Relaxed crystal structures

LiW3O9F (Cc), relaxed in r2SCAN:
{"group": "Cc", "cell": {"a": 7.404, "b": 12.689, "c": 8.395, "beta": 115.2}, "sites": [["Li", "4a", 0, 0.1268, 0], ["W", "4a", 0.0684, 0.3726, 0.49], ["W", "4a", 0.3053, 0.1253, 0.4721], ["W", "4a", 0.3185, 0.3788, 0.9988], ["O", "4a", 0.089, 0.3387, 0.0085], ["O", "4a", 0.0945, 0.0869, 0.515], ["O", "4a", 0.2005, 0.1223, 0.2452], ["O", "4a", 0.2266, 0.3737, 0.7665], ["O", "4a", 0.2779, 0.2702, 0.5052], ["O", "4a", 0.2813, 0.4778, 0.514], ["O", "4a", 0.4197, 0.0165, 0.0141], ["O", "4a", 0.4224, 0.2335, 0.0254], ["O", "4a", 0.4633, 0.1279, 0.7605], ["F", "4a", 0.4582, 0.3772, 0.2627]]}

Li2WO4 (R-3), relaxed in r2SCAN:
{"group": "R-3", "cell": {"a": 14.336, "c": 9.552}, "sites": [["Li", "18f", 0.0244, 0.215, 0.0849], ["Li", "18f", 0.0193, 0.2113, 0.4135], ["W", "18f", 0.2158, 0.1955, 0.2507], ["O", "18f", 0.0981, 0.2072, 0.2495], ["O", "18f", 0.3287, 0.3279, 0.2523], ["O", "18f", 0.2145, 0.126, 0.4058], ["O", "18f", 0.2169, 0.1254, 0.0966]]}

Li4WO5 (P-1), relaxed in r2SCAN:
{"group": "P-1", "cell": {"a": 5.095, "b": 7.701, "c": 5.06, "alpha": 101.83, "beta": 101.28, "gamma": 108.48}, "sites": [["W", "2i", 0.2207, 0.2178, 0.1082], ["Li", "2i", 0.8072, 0.3019, 0.429], ["Li", "2i", 0.3848, 0.3893, 0.6944], ["Li", "2i", 0.5968, 0.0983, 0.7786], ["Li", "1c", 0, 0.5, 0], ["Li", "1b", 0, 0, 0.5], ["O", "2i", 0.1751, 0.9582, 0.8683], ["O", "2i", 0.5688, 0.336, 0.0505], ["O", "2i", 0.1882, 0.4278, 0.3337], ["O", "2i", 0.3907, 0.1549, 0.4262], ["O", "2i", 0.0108, 0.249, 0.7778]]}

Li2WO4 (I-42d), relaxed in r2SCAN:
{"group": "I-42d", "cell": {"a": 7.121, "c": 6.921}, "sites": [["Li", "8d", 0.1243, 0.25, 0.125], ["W", "4b", 0, 0, 0.5], ["O", "16e", 0.2951, 0.4711, 0.1445]]}

Li2WO4 (R-3), relaxed in PBE0:
{"group": "R-3", "cell": {"a": 14.403, "c": 9.594}, "sites": [["Li", "18f", 0.0219, 0.2138, 0.0851], ["Li", "18f", 0.0177, 0.2107, 0.4135], ["W", "18f", 0.2138, 0.1957, 0.2505], ["O", "18f", 0.0976, 0.2085, 0.2493], ["O", "18f", 0.3271, 0.3262, 0.252], ["O", "18f", 0.212, 0.1263, 0.4039], ["O", "18f", 0.2143, 0.1262, 0.0977]]}

Li2WO4 (I41/amd), relaxed in r2SCAN:
{"group": "I4_1/amd", "origin": 1, "cell": {"a": 11.909, "c": 8.413}, "sites": [["W", "16h", 0, 0.1359, 0.8451], ["Li", "16g", 0.368, 0.368, 0], ["Li", "16f", 0.1303, 0.25, 0.125], ["O", "16h", 0, 0.107, 0.112], ["O", "16h", 0, 0.1242, 0.6363], ["O", "32i", 0.1159, 0.2293, 0.8803]]}

Li2WO4 (Pnma), relaxed in r2SCAN:
{"group": "Pbnm", "cell": {"a": 5.034, "b": 10.675, "c": 6.164}, "sites": [["Li", "4a", 0, 0, 0], ["Li", "4c", 0.9876, 0.2791, 0.25], ["W", "4c", 0.4362, 0.0986, 0.25], ["O", "4c", 0.7926, 0.0883, 0.25], ["O", "4c", 0.2109, 0.4466, 0.25], ["O", "8d", 0.2949, 0.1716, 0.019]]}

Li2WO4 (I-4), relaxed in r2SCAN:
{"group": "I-4", "cell": {"a": 4.544, "c": 9.06}, "sites": [["W", "2a", 0, 0, 0], ["Li", "2b", 0, 0, 0.5], ["Li", "2c", 0, 0.5, 0.25], ["O", "8g", 0.2041, 0.2533, 0.1096]]}
